Relaxed point defects in Zr2GeS4Se (Pnma)

Each is one defect in a periodic cell, named by the atoms that it adds and removes. Nearby atoms may have rearranged, and its site needn't be the most stable one. Unless it was free, the lattice is the bulk crystal's, which may come from another functional.

One S vacancy (Ge12S47Se12Zr24, charge +2), loosely relaxed in r2SCAN+rVV10:
95
Lattice="-8.8439 3.6908 0 0 11.0725 0 0 3.6908 -23.6455" pbc="T T T"
Zr -7.709 10.156 -23.004
S -5.879 15.687 -22.979
S -5.881 8.383 -22.926
S -5.878 11.919 -22.933
Zr -7.622 13.828 -22.636
Zr -7.623 17.544 -22.63
S -0.469 4.684 -22.232
S -0.478 8.239 -22.232
S -0.488 11.993 -22.185
S -3.405 10.147 -20.887
S -3.255 6.308 -20.766
S -3.239 13.986 -20.775
Zr -4.842 8.099 -20.634
Zr -4.842 12.211 -20.638
Zr -5.22 15.684 -20.5
S -6.828 13.743 -20.152
S -6.82 6.555 -20.145
Ge -2.864 10.142 -18.464
Ge -2.999 13.889 -18.257
Ge -3.014 6.372 -18.248
Se -4.615 8.356 -17.999
Se -4.62 11.946 -18.001
Se -4.768 15.674 -17.84
Se -0.18 4.632 -17.568
Se -0.253 8.279 -17.585
Se -0.192 12.019 -17.57
Ge -7.462 13.808 -16.96
Ge -7.404 6.465 -16.916
Ge -7.429 10.172 -16.858
S -2.567 6.454 -15.354
S -2.57 10.165 -15.373
S -2.555 13.846 -15.355
Zr -0.79 4.619 -14.924
Zr -0.823 8.324 -14.933
Zr -0.79 12.001 -14.917
S -7.896 6.457 -14.578
S -7.915 10.163 -14.553
S -7.901 13.834 -14.611
S -4.976 4.609 -13.263
S -4.98 8.303 -13.269
S -4.981 12.003 -13.269
Zr -3.251 10.155 -12.866
Zr -3.235 13.841 -12.852
Zr -3.243 6.456 -12.847
S -1.486 4.614 -12.477
S -1.497 8.312 -12.487
S -1.485 11.991 -12.481
S -7.384 6.456 -11.177
S -7.382 10.149 -11.175
S -7.383 13.841 -11.177
Zr -5.65 4.613 -10.77
Zr -5.651 8.303 -10.774
Zr -5.645 11.997 -10.776
S -3.888 6.458 -10.388
S -3.89 10.149 -10.397
S -3.885 13.841 -10.39
S -0.98 4.611 -9.053
S -0.982 8.302 -9.044
S -0.977 11.995 -9.047
Zr -8.083 6.452 -8.715
Zr -8.086 10.139 -8.712
Zr -8.084 13.829 -8.715
S -6.31 4.61 -8.301
S -6.307 8.302 -8.304
S -6.309 11.988 -8.306
Ge -1.424 4.62 -6.695
Ge -1.411 8.314 -6.679
Ge -1.415 12.003 -6.688
Se -8.625 6.461 -6.079
Se -8.628 10.142 -6.072
Se -8.617 13.843 -6.073
Se -4.22 2.766 -5.726
Se -4.196 6.456 -5.743
Se -4.2 10.155 -5.734
Ge -5.87 4.631 -5.183
Ge -5.852 8.314 -5.192
Ge -5.877 12.001 -5.179
S -1.927 4.604 -3.507
S -1.914 8.305 -3.491
S -1.931 11.989 -3.501
Zr -3.74 2.758 -3.107
Zr -3.714 6.462 -3.131
Zr -3.723 10.131 -3.119
S -5.445 4.621 -2.777
S -5.449 8.299 -2.784
S -5.452 11.985 -2.775
S -8.371 6.452 -1.629
S -8.32 10.137 -1.438
S -8.324 13.856 -1.432
Zr -1.332 0.878 -1.08
Zr -1.324 4.659 -1.087
Zr -1.208 8.304 -1.064
S -2.983 2.772 -0.62
S -2.967 6.475 -0.628
S -2.976 10.128 -0.605

One S vacancy (Ge12S47Se12Zr24, charge +1, atomic moments summing to 0.6 μB), relaxed in r2SCAN+rVV10:
95
Lattice="-8.8439 3.6908 0 0 11.0725 0 0 3.6908 -23.6455" pbc="T T T"
S -5.874 8.343 -22.953
Zr -7.664 10.149 -23.004
S -5.875 11.95 -22.96
S -5.882 15.686 -23.005
Zr -7.614 13.841 -22.579
Zr -7.615 17.531 -22.577
S -0.462 4.697 -22.252
S -0.47 8.219 -22.253
S -0.514 11.99 -22.196
S -3.581 10.141 -20.922
S -3.218 6.309 -20.764
S -3.21 13.988 -20.772
Zr -4.913 8.008 -20.619
Zr -4.902 12.288 -20.632
Zr -5.183 15.686 -20.518
S -6.916 6.528 -20.139
S -6.909 13.762 -20.142
Ge -2.913 10.137 -18.591
Ge -3.013 6.377 -18.302
Ge -2.991 13.891 -18.313
Se -4.625 8.344 -18
Se -4.617 11.958 -18.011
Se -4.75 15.673 -17.855
Se -0.23 8.279 -17.56
Se -0.196 12.018 -17.562
Se -0.161 4.636 -17.546
Ge -7.446 13.819 -16.969
Ge -7.392 6.456 -16.927
Ge -7.402 10.173 -16.847
S -2.562 10.165 -15.352
S -2.558 6.455 -15.326
S -2.544 13.851 -15.325
Zr -0.773 4.623 -14.915
Zr -0.811 8.324 -14.927
Zr -0.773 12.001 -14.92
S -7.884 6.46 -14.571
S -7.891 13.832 -14.603
S -7.907 10.169 -14.533
S -4.977 4.617 -13.258
S -4.985 8.302 -13.264
S -4.978 12.002 -13.259
Zr -3.245 10.149 -12.869
Zr -3.237 6.461 -12.846
Zr -3.232 13.848 -12.848
S -1.489 4.62 -12.459
S -1.498 8.312 -12.469
S -1.494 11.993 -12.471
S -7.381 6.459 -11.176
S -7.386 10.149 -11.175
S -7.381 13.84 -11.179
Zr -5.644 4.613 -10.774
Zr -5.648 8.309 -10.776
Zr -5.645 11.993 -10.774
S -3.898 6.462 -10.374
S -3.894 10.15 -10.388
S -3.897 13.838 -10.374
S -0.983 4.612 -9.052
S -0.986 8.305 -9.044
S -0.985 11.993 -9.05
Zr -8.09 6.448 -8.719
Zr -8.091 10.143 -8.718
Zr -8.087 13.832 -8.721
S -6.316 4.61 -8.307
S -6.318 8.301 -8.308
S -6.318 11.991 -8.307
Ge -1.433 4.62 -6.687
Ge -1.425 8.315 -6.674
Ge -1.427 12.003 -6.683
Se -8.635 6.46 -6.084
Se -8.636 10.145 -6.083
Se -8.627 13.842 -6.084
Se -4.223 2.766 -5.731
Se -4.202 6.454 -5.739
Se -4.207 10.157 -5.725
Ge -5.868 4.626 -5.169
Ge -5.851 8.314 -5.174
Ge -5.874 12.005 -5.161
S -1.917 4.603 -3.516
S -1.909 8.306 -3.502
S -1.921 11.989 -3.509
Zr -3.713 2.758 -3.103
Zr -3.69 6.459 -3.123
Zr -3.701 10.134 -3.106
S -5.426 4.622 -2.778
S -5.427 8.3 -2.78
S -5.433 11.987 -2.772
S -8.364 6.453 -1.627
S -8.314 10.142 -1.432
S -8.312 13.844 -1.433
Zr -1.299 0.859 -1.069
Zr -1.303 4.674 -1.075
Zr -1.178 8.305 -1.061
S -2.962 2.766 -0.639
S -2.965 6.482 -0.636
S -2.969 10.123 -0.61

One Se vacancy (Ge12S48Se11Zr24, charge +2), loosely relaxed in r2SCAN+rVV10:
95
Lattice="-8.8439 3.6908 0 0 11.0725 0 0 3.6908 -23.6455" pbc="T T T"
S -5.785 8.4 -23.162
S -5.782 12.086 -22.979
S -5.773 15.806 -22.955
Zr -7.603 10.284 -22.623
Zr -7.507 13.933 -22.623
Zr -7.621 17.601 -22.614
S -0.437 4.712 -22.17
S -0.41 8.404 -22.169
S -0.417 12.079 -22.155
Zr -5.036 8.445 -20.904
S -3.236 10.273 -20.707
S -3.278 13.974 -20.742
S -3.239 6.622 -20.519
Zr -5.009 12.099 -20.538
Zr -5.03 15.804 -20.545
S -6.709 6.704 -20.168
S -6.708 10.152 -20.169
S -6.776 13.967 -20.14
Ge -2.978 10.257 -18.293
Ge -2.99 13.991 -18.325
Ge -3.57 6.973 -18.209
Se -4.626 12.091 -17.873
Se -4.658 4.787 -17.81
Se -0.688 11.731 -17.819
Se -0.413 4.516 -17.672
Se -0.434 8.045 -17.697
Ge -7.775 6.23 -17.272
Ge -7.714 13.701 -17.285
Ge -7.552 9.99 -17.046
S -2.637 13.746 -15.354
S -2.597 6.351 -15.342
S -2.66 9.995 -15.347
Zr -0.846 4.486 -14.956
Zr -0.943 11.856 -14.988
S -7.964 6.29 -14.876
Zr -0.84 8.189 -14.93
S -7.969 13.753 -14.863
S -7.943 10.02 -14.676
S -5.005 4.53 -13.271
S -5.003 8.206 -13.258
S -5.012 11.9 -13.263
Zr -3.299 13.754 -12.85
Zr -3.279 6.36 -12.843
Zr -3.299 10.054 -12.836
S -1.499 11.893 -12.558
S -1.506 4.504 -12.519
S -1.496 8.209 -12.515
S -7.403 6.39 -11.184
S -7.399 10.077 -11.175
S -7.399 13.772 -11.186
Zr -5.679 4.544 -10.763
Zr -5.68 8.227 -10.754
Zr -5.679 11.924 -10.761
S -3.905 6.38 -10.386
S -3.906 10.071 -10.384
S -3.908 13.764 -10.391
S -0.987 4.57 -9.048
S -0.985 8.257 -9.041
S -0.988 11.945 -9.05
Zr -8.103 6.403 -8.707
Zr -8.094 10.095 -8.703
Zr -8.096 13.785 -8.71
S -6.313 4.56 -8.308
S -6.315 8.246 -8.3
S -6.312 11.943 -8.303
Ge -1.415 4.589 -6.674
Ge -1.408 8.283 -6.666
Ge -1.417 11.969 -6.673
Se -8.617 6.425 -6.083
Se -8.612 10.116 -6.08
Se -8.607 13.813 -6.087
Se -4.163 2.783 -5.687
Se -4.152 6.491 -5.693
Se -4.179 10.18 -5.679
Ge -5.8 4.65 -5.127
Ge -5.814 8.334 -5.093
Ge -5.822 12.034 -5.087
S -1.828 4.651 -3.482
S -1.828 8.353 -3.47
S -1.837 12.04 -3.468
Zr -3.624 2.802 -3.07
Zr -3.616 6.495 -3.083
Zr -3.624 10.188 -3.063
S -5.348 4.66 -2.747
S -5.34 8.336 -2.713
S -5.346 12.039 -2.704
S -8.229 6.533 -1.416
S -8.225 10.226 -1.42
S -8.226 13.918 -1.413
Zr -1.163 4.701 -1.061
Zr -1.169 0.993 -1.028
Zr -1.162 8.364 -1.038
S -2.868 2.842 -0.585
S -2.873 6.524 -0.592
S -2.869 10.207 -0.586

One Se vacancy (Ge12S48Se11Zr24, charge +1, atomic moments summing to 0.5 μB), relaxed in r2SCAN+rVV10:
95
Lattice="-8.8439 3.6908 0 0 11.0725 0 0 3.6908 -23.6455" pbc="T T T"
S -5.799 8.379 -23.115
S -5.796 12.063 -22.976
S -5.79 15.774 -22.981
Zr -7.611 10.267 -22.609
Zr -7.508 13.921 -22.617
Zr -7.59 17.572 -22.628
S -0.443 4.686 -22.189
S -0.436 8.391 -22.182
S -0.432 12.062 -22.171
Zr -5.083 8.403 -20.826
S -3.336 13.944 -20.758
S -3.289 6.574 -20.688
S -3.282 10.238 -20.729
Zr -5.061 12.071 -20.514
Zr -5.081 15.799 -20.506
S -6.803 6.642 -20.167
S -6.78 10.146 -20.148
S -6.835 13.925 -20.138
Ge -3.492 6.988 -18.356
Ge -3.013 13.985 -18.36
Ge -3.045 10.148 -18.338
Se -4.681 4.797 -17.859
Se -4.628 12.042 -17.872
Se -0.603 11.811 -17.746
Se -0.419 4.574 -17.636
Se -0.302 8.13 -17.633
Ge -7.714 6.319 -17.238
Ge -7.613 13.78 -17.186
Ge -7.498 9.994 -17.005
S -2.596 6.39 -15.325
S -2.648 10.017 -15.34
S -2.647 13.771 -15.344
Zr -0.854 4.517 -14.954
Zr -0.922 11.897 -14.991
Zr -0.819 8.215 -14.939
S -7.974 6.332 -14.821
S -7.964 13.791 -14.77
S -7.942 10.037 -14.636
S -4.997 4.542 -13.261
S -4.998 8.217 -13.253
S -5.006 11.909 -13.26
Zr -3.28 13.763 -12.854
Zr -3.248 6.377 -12.85
Zr -3.275 10.06 -12.841
S -1.504 4.516 -12.496
S -1.493 8.23 -12.492
S -1.507 11.907 -12.539
S -7.396 6.392 -11.182
S -7.396 10.079 -11.175
S -7.399 13.775 -11.183
Zr -5.665 4.544 -10.772
Zr -5.663 8.231 -10.763
Zr -5.672 11.926 -10.771
S -3.908 6.385 -10.376
S -3.909 10.08 -10.379
S -3.909 13.764 -10.385
S -0.985 4.569 -9.038
S -0.986 8.257 -9.035
S -0.989 11.945 -9.044
Zr -8.098 6.4 -8.713
Zr -8.09 10.096 -8.71
Zr -8.094 13.784 -8.715
S -6.317 4.558 -8.31
S -6.32 8.246 -8.303
S -6.315 11.944 -8.307
Ge -1.413 4.587 -6.663
Ge -1.411 8.281 -6.658
Ge -1.417 11.967 -6.665
Se -8.615 6.422 -6.085
Se -8.611 10.115 -6.083
Se -8.609 13.81 -6.088
Se -4.168 2.782 -5.705
Se -4.16 6.487 -5.706
Se -4.18 10.175 -5.696
Ge -5.803 4.646 -5.135
Ge -5.814 8.333 -5.107
Ge -5.821 12.031 -5.105
S -1.829 4.646 -3.49
S -1.832 8.348 -3.482
S -1.833 12.033 -3.482
Zr -3.613 2.794 -3.079
Zr -3.61 6.491 -3.088
Zr -3.615 10.186 -3.073
S -5.342 4.652 -2.759
S -5.338 8.336 -2.731
S -5.345 12.036 -2.728
S -8.225 6.52 -1.424
S -8.229 10.213 -1.432
S -8.237 13.9 -1.437
Zr -1.147 4.685 -1.055
Zr -1.152 0.983 -1.03
Zr -1.151 8.354 -1.038
S -2.869 2.83 -0.607
S -2.872 6.509 -0.607
S -2.871 10.201 -0.603

One Zr vacancy (Ge12S48Se12Zr23, charge -4), loosely relaxed in r2SCAN+rVV10:
95
Lattice="-8.8439 3.6908 0 0 11.0725 0 0 3.6908 -23.6455" pbc="T T T"
S -5.954 15.678 -22.95
S -5.889 8.252 -22.903
S -5.921 12.033 -22.892
Zr -7.694 13.728 -22.562
Zr -7.676 17.643 -22.574
S -0.615 4.54 -22.253
S -0.642 8.386 -22.244
S -0.582 12.002 -22.218
S -3.519 6.465 -20.826
S -3.556 10.157 -20.799
S -3.537 13.83 -20.831
Zr -5.327 8.337 -20.579
Zr -5.34 11.98 -20.569
Zr -5.239 15.695 -20.573
S -7.037 6.45 -20.079
S -7.044 13.867 -20.073
S -7.067 10.15 -19.98
Ge -3.039 6.454 -18.501
Ge -3.048 13.827 -18.503
Ge -3.123 10.141 -18.444
Se -4.658 15.688 -17.874
Se -4.689 8.263 -17.82
Se -4.689 12.041 -17.809
Se -0.247 4.635 -17.555
Se -0.231 8.283 -17.556
Ge -7.257 10.122 -17.558
Se -0.293 11.993 -17.543
Ge -7.458 6.459 -17.099
Ge -7.444 13.817 -17.092
S -2.494 6.463 -15.293
S -2.484 10.128 -15.306
S -2.488 13.873 -15.306
Zr -0.65 4.665 -14.896
Zr -0.645 8.266 -14.9
Zr -0.73 12.005 -14.927
S -7.827 6.447 -14.634
S -7.83 10.151 -14.616
S -7.828 13.857 -14.628
S -4.93 4.62 -13.263
S -4.932 8.301 -13.26
S -4.936 11.997 -13.265
Zr -3.164 6.461 -12.872
Zr -3.176 10.148 -12.893
Zr -3.175 13.843 -12.892
S -1.457 4.615 -12.424
S -1.457 8.31 -12.426
S -1.463 11.998 -12.438
S -7.366 6.457 -11.197
S -7.363 10.145 -11.184
S -7.365 13.838 -11.195
Zr -5.621 4.613 -10.785
Zr -5.621 8.304 -10.783
Zr -5.621 11.993 -10.784
S -3.893 6.457 -10.363
S -3.891 10.149 -10.374
S -3.893 13.84 -10.375
S -0.998 4.614 -8.985
S -0.996 8.297 -9.001
S -0.999 11.994 -8.995
Zr -8.115 6.45 -8.74
Zr -8.104 10.134 -8.732
Zr -8.113 13.833 -8.739
S -6.335 4.609 -8.337
S -6.331 8.294 -8.333
S -6.333 11.993 -8.335
Ge -1.403 8.311 -6.553
Ge -1.402 4.629 -6.509
Ge -1.415 12.008 -6.521
Se -8.575 6.452 -6.087
Se -8.563 10.151 -6.083
Se -8.578 13.836 -6.09
Se -4.161 2.769 -5.81
Se -4.186 6.468 -5.791
Se -4.179 10.13 -5.799
Ge -5.785 4.621 -5.164
Ge -5.815 8.312 -5.165
Ge -5.774 12.001 -5.18
S -1.866 4.629 -3.584
S -1.862 11.971 -3.593
S -1.844 8.294 -3.545
Zr -3.556 2.757 -3.117
Zr -3.586 6.442 -3.076
Zr -3.575 10.14 -3.081
S -5.345 4.599 -2.822
S -5.354 8.307 -2.83
S -5.34 12 -2.832
S -8.358 6.464 -1.614
S -8.297 10.168 -1.436
S -8.288 13.813 -1.442
Zr -1.063 0.991 -0.981
Zr -1.078 4.541 -0.971
Zr -1.193 8.301 -0.97
S -2.952 2.759 -0.699
S -2.96 6.457 -0.688
S -2.949 10.158 -0.693

One Zr vacancy (Ge12S48Se12Zr23, charge -3, atomic moments summing to 0.7 μB), loosely relaxed in r2SCAN+rVV10:
95
Lattice="-8.8439 3.6908 0 0 11.0725 0 0 3.6908 -23.6455" pbc="T T T"
S -5.936 15.679 -22.95
S -5.858 8.246 -22.924
S -5.879 12.043 -22.914
Zr -7.717 13.72 -22.585
Zr -7.699 17.653 -22.598
S -0.611 4.539 -22.239
S -0.632 8.383 -22.231
S -0.546 12.001 -22.192
S -3.493 6.467 -20.778
S -3.516 10.156 -20.776
S -3.506 13.827 -20.789
Zr -5.304 8.325 -20.624
Zr -5.32 11.983 -20.615
Zr -5.251 15.694 -20.604
S -7.001 6.454 -20.081
S -7.008 13.859 -20.075
S -7.072 10.153 -20.034
Ge -3.078 6.45 -18.454
Ge -3.097 13.84 -18.468
Ge -3.096 10.139 -18.445
Se -4.679 8.295 -17.81
Se -4.675 11.994 -17.79
Se -4.683 15.682 -17.844
Ge -7.345 10.146 -17.68
Se -0.281 4.628 -17.596
Se -0.289 8.291 -17.608
Se -0.309 12.005 -17.591
Ge -7.493 13.824 -17.158
Ge -7.483 6.466 -17.143
S -2.484 6.461 -15.297
S -2.48 10.138 -15.312
S -2.479 13.87 -15.313
Zr -0.652 4.666 -14.881
Zr -0.656 8.275 -14.894
Zr -0.726 12.006 -14.926
S -7.816 6.451 -14.68
S -7.817 13.857 -14.689
S -7.845 10.16 -14.637
S -4.93 4.62 -13.264
S -4.931 8.303 -13.262
S -4.933 11.997 -13.269
Zr -3.175 6.462 -12.869
Zr -3.184 10.148 -12.893
Zr -3.183 13.843 -12.891
S -1.454 11.998 -12.458
S -1.451 4.614 -12.437
S -1.45 8.31 -12.443
S -7.365 6.457 -11.191
S -7.362 10.147 -11.182
S -7.367 13.836 -11.194
Zr -5.629 4.61 -10.777
Zr -5.627 8.306 -10.775
Zr -5.626 11.994 -10.78
S -3.89 6.456 -10.373
S -3.884 10.151 -10.385
S -3.885 13.839 -10.385
S -0.99 4.614 -8.983
S -0.99 8.296 -8.999
S -0.992 11.99 -8.995
Zr -8.11 6.448 -8.724
Zr -8.096 10.135 -8.72
Zr -8.105 13.831 -8.725
S -6.324 4.607 -8.33
S -6.32 8.293 -8.325
S -6.318 11.993 -8.33
Ge -1.394 8.308 -6.562
Ge -1.388 4.626 -6.518
Ge -1.401 12.005 -6.531
Se -8.565 6.45 -6.069
Se -8.555 10.151 -6.071
Se -8.571 13.834 -6.078
Se -4.152 2.767 -5.781
Se -4.178 6.465 -5.765
Se -4.171 10.13 -5.772
Ge -5.812 8.31 -5.151
Ge -5.773 11.999 -5.163
Ge -5.785 4.619 -5.148
S -1.875 4.628 -3.557
S -1.869 11.968 -3.564
S -1.853 8.295 -3.507
Zr -3.573 2.755 -3.1
Zr -3.609 6.437 -3.06
Zr -3.599 10.145 -3.065
S -5.359 4.593 -2.798
S -5.368 8.305 -2.808
S -5.356 12.003 -2.809
S -8.357 6.463 -1.593
S -8.291 10.161 -1.431
S -8.285 13.817 -1.438
Zr -1.074 0.994 -0.984
Zr -1.089 4.535 -0.976
Zr -1.206 8.298 -0.966
S -2.948 2.759 -0.673
S -2.957 6.459 -0.665
S -2.946 10.151 -0.671

One Ge vacancy (Ge11S48Se12Zr24, charge -2), relaxed in r2SCAN+rVV10:
95
Lattice="-8.8439 3.6908 0 0 11.0725 0 0 3.6908 -23.6455" pbc="T T T"
S -5.909 8.292 -22.981
S -5.906 12.001 -22.989
S -5.905 15.687 -22.972
Zr -7.576 10.149 -22.566
Zr -7.61 13.825 -22.554
Zr -7.614 17.539 -22.557
S -0.551 4.62 -22.209
S -0.55 8.297 -22.21
S -0.563 11.991 -22.213
S -3.543 10.146 -20.887
S -3.488 13.852 -20.756
S -3.497 6.456 -20.75
Zr -5.246 15.69 -20.463
Zr -5.143 8.369 -20.421
Zr -5.13 11.943 -20.43
S -7.036 6.464 -20.125
S -7.027 10.157 -20.117
S -7.025 13.839 -20.126
Ge -3.263 6.545 -18.328
Ge -3.229 13.733 -18.339
Se -4.806 11.938 -17.854
Se -4.842 8.361 -17.83
Se -4.844 15.673 -17.848
Se -0.331 4.624 -17.585
Se -0.336 8.313 -17.577
Se -0.365 11.985 -17.613
Ge -7.447 6.47 -17.193
Ge -7.48 10.146 -17.126
Ge -7.474 13.822 -17.126
S -2.517 6.454 -15.308
S -2.537 10.149 -15.315
S -2.527 13.863 -15.313
Zr -0.702 4.615 -14.963
Zr -0.741 8.324 -14.965
Zr -0.745 12.002 -14.997
S -7.827 6.448 -14.731
S -7.831 10.163 -14.694
S -7.844 13.85 -14.69
S -4.896 4.616 -13.256
S -4.902 8.303 -13.257
S -4.904 12.003 -13.258
Zr -3.132 6.46 -12.869
Zr -3.137 10.155 -12.885
Zr -3.13 13.838 -12.87
S -1.41 4.615 -12.463
S -1.421 8.311 -12.459
S -1.418 11.996 -12.472
S -7.318 6.455 -11.199
S -7.317 10.148 -11.198
S -7.318 13.84 -11.198
Zr -5.564 4.612 -10.802
Zr -5.563 8.304 -10.8
Zr -5.564 11.993 -10.799
S -3.843 6.459 -10.361
S -3.849 10.15 -10.364
S -3.843 13.839 -10.361
S -0.939 4.613 -9.056
S -0.942 8.302 -9.057
S -0.943 11.993 -9.062
Zr -8.042 6.447 -8.754
Zr -8.04 10.141 -8.751
Zr -8.044 13.831 -8.754
S -6.284 4.607 -8.33
S -6.285 8.299 -8.328
S -6.284 11.993 -8.327
Ge -1.39 4.621 -6.671
Ge -1.391 8.31 -6.672
Ge -1.395 12.002 -6.678
Se -8.594 6.453 -6.109
Se -8.589 10.147 -6.107
Se -8.595 13.838 -6.11
Se -4.181 6.456 -5.752
Se -4.189 2.761 -5.747
Se -4.19 10.148 -5.748
Ge -5.82 4.622 -5.171
Ge -5.821 8.308 -5.17
Ge -5.829 12.001 -5.164
S -1.886 4.604 -3.517
S -1.888 8.302 -3.517
S -1.89 11.99 -3.512
Zr -3.645 2.758 -3.089
Zr -3.638 6.449 -3.092
Zr -3.641 10.138 -3.089
S -5.394 4.614 -2.798
S -5.393 8.3 -2.798
S -5.395 11.992 -2.792
S -8.31 6.452 -1.442
S -8.312 10.148 -1.443
S -8.316 13.839 -1.44
Zr -1.184 0.922 -1.01
Zr -1.178 4.608 -1.013
Zr -1.18 8.298 -1.008
S -2.949 6.451 -0.664
S -2.956 10.147 -0.651
S -2.957 2.767 -0.65

One Ge vacancy (Ge11S48Se12Zr24, charge -1, atomic moments summing to 0.7 μB), loosely relaxed in r2SCAN+rVV10:
95
Lattice="-8.8439 3.6908 0 0 11.0725 0 0 3.6908 -23.6455" pbc="T T T"
S -5.901 8.296 -22.954
S -5.901 11.998 -22.956
S -5.902 15.686 -22.953
Zr -7.602 10.148 -22.584
Zr -7.64 13.819 -22.569
Zr -7.644 17.545 -22.572
S -0.553 4.619 -22.2
S -0.552 8.295 -22.201
S -0.562 11.992 -22.205
S -3.534 10.147 -20.781
S -3.496 6.453 -20.674
S -3.489 13.849 -20.67
Zr -5.266 15.689 -20.493
Zr -5.16 8.367 -20.439
Zr -5.153 11.942 -20.434
S -7.027 6.455 -20.13
S -7.024 10.151 -20.122
S -7.021 13.847 -20.129
Ge -3.369 6.538 -18.245
Ge -3.337 13.736 -18.243
Se -4.956 8.32 -17.782
Se -4.929 11.974 -17.792
Se -4.928 15.677 -17.782
Se -0.33 4.619 -17.62
Se -0.317 8.302 -17.619
Se -0.338 12.002 -17.647
Ge -7.451 6.484 -17.235
Ge -7.473 13.822 -17.198
Ge -7.496 10.142 -17.148
S -2.473 6.457 -15.317
S -2.485 10.157 -15.337
S -2.479 13.861 -15.318
Zr -0.707 8.326 -14.959
Zr -0.7 12.003 -14.988
Zr -0.68 4.62 -14.947
S -7.773 6.459 -14.79
S -7.781 13.849 -14.766
S -7.797 10.164 -14.723
S -4.875 4.614 -13.275
S -4.881 8.302 -13.276
S -4.881 12.005 -13.276
Zr -3.136 6.46 -12.868
Zr -3.132 10.156 -12.9
Zr -3.126 13.839 -12.87
S -1.386 4.617 -12.482
S -1.396 8.311 -12.487
S -1.387 11.996 -12.5
S -7.312 6.454 -11.213
S -7.305 10.146 -11.208
S -7.31 13.842 -11.212
Zr -5.568 4.613 -10.807
Zr -5.564 8.3 -10.804
Zr -5.563 11.997 -10.804
S -3.827 6.456 -10.38
S -3.837 10.148 -10.393
S -3.83 13.843 -10.381
S -0.932 4.612 -9.068
S -0.931 8.301 -9.068
S -0.933 11.993 -9.073
Zr -8.037 6.448 -8.758
Zr -8.035 10.139 -8.752
Zr -8.038 13.832 -8.758
S -6.269 4.609 -8.34
S -6.27 8.297 -8.337
S -6.271 11.992 -8.338
Ge -1.388 4.62 -6.684
Ge -1.388 8.31 -6.685
Ge -1.39 12.002 -6.69
Se -8.589 6.454 -6.117
Se -8.587 10.145 -6.113
Se -8.59 13.838 -6.118
Se -4.185 2.761 -5.732
Se -4.178 6.454 -5.735
Se -4.186 10.147 -5.733
Ge -5.821 4.621 -5.16
Ge -5.821 8.307 -5.159
Ge -5.829 12 -5.158
S -1.885 4.604 -3.507
S -1.888 8.3 -3.506
S -1.888 11.988 -3.503
Zr -3.652 2.758 -3.087
Zr -3.645 6.449 -3.088
Zr -3.649 10.137 -3.086
S -5.395 4.612 -2.784
S -5.396 8.299 -2.783
S -5.398 11.992 -2.781
S -8.314 6.453 -1.439
S -8.318 10.146 -1.433
S -8.32 13.838 -1.433
Zr -1.202 0.924 -1.017
Zr -1.2 4.605 -1.019
Zr -1.202 8.298 -1.012
S -2.961 2.765 -0.637
S -2.954 6.449 -0.647
S -2.959 10.148 -0.637

One interstitial S atom (Ge12S49Se12Zr24, charge -2), loosely relaxed in r2SCAN+rVV10:
97
Lattice="-8.8439 3.6908 0 0 11.0725 0 0 3.6908 -23.6455" pbc="T T T"
S -6.084 7.876 -23.114
S -6.062 12.411 -23.12
S -6.132 15.69 -22.87
Zr -7.265 10.146 -22.805
S -4.736 10.143 -22.501
Zr -7.871 13.853 -22.366
Zr -7.898 17.509 -22.357
S -0.553 4.765 -22.266
S -0.544 8.158 -22.33
S -0.843 11.977 -22.263
S -3.518 6.417 -20.86
S -3.516 13.872 -20.855
Zr -5.115 8.407 -20.713
Zr -5.108 11.881 -20.714
Zr -5.297 15.688 -20.511
S -3.218 10.131 -20.238
S -7.013 10.151 -20.223
S -6.991 6.532 -20.033
S -6.988 13.763 -20.036
Ge -3.115 6.495 -18.485
Ge -3.108 13.782 -18.48
Se -4.854 8.248 -17.89
Ge -3.173 10.113 -17.924
Se -4.822 12.032 -17.89
Se -4.682 15.681 -17.864
Se -0.265 4.614 -17.525
Se -0.315 8.336 -17.49
Se -0.335 11.98 -17.493
Ge -7.465 6.429 -16.998
Ge -7.459 10.165 -17.042
Ge -7.462 13.843 -17.032
S -2.504 6.486 -15.279
S -2.514 13.834 -15.28
S -2.461 10.154 -15.233
Zr -0.741 4.62 -14.904
Zr -0.695 8.315 -14.838
Zr -0.723 11.998 -14.837
S -7.842 6.472 -14.585
S -7.819 10.133 -14.622
S -7.817 13.848 -14.586
S -4.925 4.618 -13.249
S -4.92 8.312 -13.238
S -4.923 11.998 -13.237
Zr -3.17 6.461 -12.837
Zr -3.173 10.157 -12.831
Zr -3.171 13.844 -12.834
S -1.448 4.619 -12.427
S -1.453 8.292 -12.384
S -1.457 12.022 -12.373
S -7.349 6.463 -11.2
S -7.342 10.151 -11.198
S -7.347 13.839 -11.196
Zr -5.613 4.618 -10.785
Zr -5.604 8.306 -10.773
Zr -5.604 11.997 -10.766
S -3.881 6.457 -10.344
S -3.876 10.151 -10.328
S -3.883 13.85 -10.341
S -0.981 4.614 -9.06
S -0.981 8.308 -9.053
S -0.983 11.996 -9.047
Zr -8.091 6.452 -8.756
Zr -8.093 10.141 -8.752
Zr -8.087 13.836 -8.75
S -6.325 4.613 -8.331
S -6.328 8.304 -8.325
S -6.328 11.991 -8.319
Ge -1.415 4.619 -6.652
Ge -1.406 8.326 -6.657
Ge -1.405 12.007 -6.645
Se -8.595 6.46 -6.119
Se -8.609 10.149 -6.115
Se -8.589 13.844 -6.114
Se -4.155 6.461 -5.896
Se -4.177 2.751 -5.831
Se -4.19 10.168 -5.818
Ge -5.781 4.628 -5.228
Ge -5.791 8.307 -5.234
Ge -5.821 12.015 -5.192
S -1.805 4.572 -3.66
S -1.839 8.35 -3.635
S -1.843 11.977 -3.58
Zr -3.532 6.444 -3.258
Zr -3.573 2.756 -3.168
Zr -3.617 10.148 -3.15
S -5.302 4.633 -2.877
S -5.32 8.267 -2.879
S -5.347 12.014 -2.83
S -8.204 6.412 -1.579
S -8.247 10.201 -1.426
S -8.307 13.837 -1.408
Zr -1.038 4.606 -1.152
Zr -1.157 0.924 -1.054
Zr -1.133 8.312 -1.139
S -2.81 6.405 -0.887
S -2.89 2.805 -0.751
S -2.946 10.168 -0.729
